Relaxed point defects in CoAl5 (I4/mcm)

Each is one defect in a periodic cell, named by the atoms that it adds and removes. Nearby atoms may have rearranged, and its site needn't be the most stable one. Unless it was free, the lattice is the bulk crystal's, which may come from another functional.

One Co vacancy (Al50Co9), relaxed in r2SCAN:
59
Lattice="0 0 9.4649 -9.3413 -3.1138 -4.7324 3.1138 -9.3413 4.7324" pbc="T T T"
Al -8.335 -5.294 -3.366
Al -7.153 -4.112 -1.359
Al -5.248 -2.123 -1.384
Al -6.21 -6.254 0.004
Al -3.14 -3.132 -0.01
Al 0 0 0.093
Al -4.047 -11.449 1.366
Al -5.245 -8.379 1.367
Al -2.129 -7.197 1.383
Al -4.098 -5.258 1.383
Al -7.225 -4.091 1.375
Al -0.983 -4.076 1.367
Al -5.271 -2.151 1.37
Al -2.18 -1.006 1.366
Co -3.106 -9.333 2.363
Co -6.231 -6.24 2.364
Co 0.003 -6.215 2.364
Co -3.121 -3.122 2.363
Al -7.219 -8.361 3.349
Al -0.947 -8.366 3.349
Al -5.28 -4.089 3.349
Al 0.991 -4.094 3.349
Al -5.229 -10.267 3.374
Al -4.089 -7.212 3.35
Al -8.375 -5.24 3.362
Al -2.138 -5.243 3.35
Al -0.999 -2.188 3.374
Al 0 0 4.639
Al -3.087 -9.323 4.737
Al -6.209 -6.254 4.723
Al -0.018 -6.201 4.723
Al -3.141 -3.132 4.737
Al -5.25 -10.339 6.107
Al -7.19 -8.384 6.103
Al -0.962 -8.358 6.099
Al -4.083 -7.212 6.116
Al 2.108 -7.161 6.099
Al -2.145 -5.243 6.116
Al -5.265 -4.097 6.099
Al 0.963 -4.071 6.103
Al -0.977 -2.116 6.107
Co -3.101 -9.345 7.096
Co -6.219 -6.235 7.095
Co -0.008 -6.22 7.095
Co -3.126 -3.11 7.096
Co 0 0 7.099
Al -4.101 -11.489 8.094
Al -0.98 -10.332 8.081
Al -5.253 -8.394 8.082
Al 0.926 -8.343 8.106
Al -2.129 -7.203 8.082
Al -4.098 -5.252 8.082
Al -0.975 -4.061 8.082
Al -2.126 -0.967 8.094
Al -3.087 -9.323 9.455
Al -0.018 -6.201 9.469
Al -0.957 -10.304 10.835
Al 0.998 -8.364 10.839
Al 2.147 -7.215 12.827

One Al vacancy (Al49Co10), relaxed in r2SCAN:
59
Lattice="0 0 9.4649 -9.3413 -3.1138 -4.7324 3.1138 -9.3413 4.7324" pbc="T T T"
Al -8.322 -5.251 -3.346
Al -7.174 -4.121 -1.354
Al -5.232 -2.151 -1.349
Al -6.22 -12.442 0.012
Al -3.117 -3.116 0.032
Al -6.203 -6.309 0.065
Al -4.042 -11.515 1.394
Al -2.152 -7.201 1.407
Al -4.1 -5.259 1.431
Al -7.203 -4.058 1.382
Al -0.95 -4.07 1.394
Al -5.261 -2.087 1.388
Al -2.144 -0.962 1.401
Co -6.217 -12.433 2.371
Co -3.007 -9.434 2.378
Al -4.66 -7.774 2.385
Co -0.013 -6.219 2.392
Co -6.314 -6.115 2.389
Co -3.105 -3.116 2.395
Al -5.222 -10.29 3.335
Al -0.945 -8.376 3.358
Al -7.169 -8.349 3.359
Al -2.136 -5.25 3.36
Al -8.369 -5.222 3.37
Al 0.996 -4.088 3.367
Al -5.279 -4.034 3.372
Al -0.952 -2.131 3.364
Al -6.205 -12.433 4.734
Al -3.119 -9.241 4.701
Al -6.13 -6.233 4.709
Al 0.01 -6.218 4.749
Al -3.102 -3.106 4.753
Al -5.25 -10.297 6.075
Al -7.205 -8.347 6.099
Al -0.976 -8.347 6.131
Al 2.156 -7.184 6.139
Al -2.144 -5.262 6.121
Al 0.966 -4.06 6.14
Al -0.977 -2.117 6.123
Al -4.029 -7.141 6.193
Al -5.21 -4.12 6.155
Co -6.228 -12.431 7.107
Co -3.116 -9.309 7.111
Co -6.205 -6.24 7.12
Co 0.032 -6.217 7.106
Co -3.094 -3.119 7.124
Al -5.293 -8.409 8.037
Al -4.112 -11.429 8.076
Al -1 -10.298 8.112
Al 0.969 -8.365 8.104
Al -2.117 -7.203 8.132
Al -0.98 -4.085 8.093
Al -2.118 -0.977 8.108
Al -4.072 -5.252 8.156
Al -3.191 -9.317 9.522
Al 0.01 -6.218 9.481
Al -0.953 -10.328 10.86
Al 1 -8.351 10.869
Al 2.164 -7.173 12.841
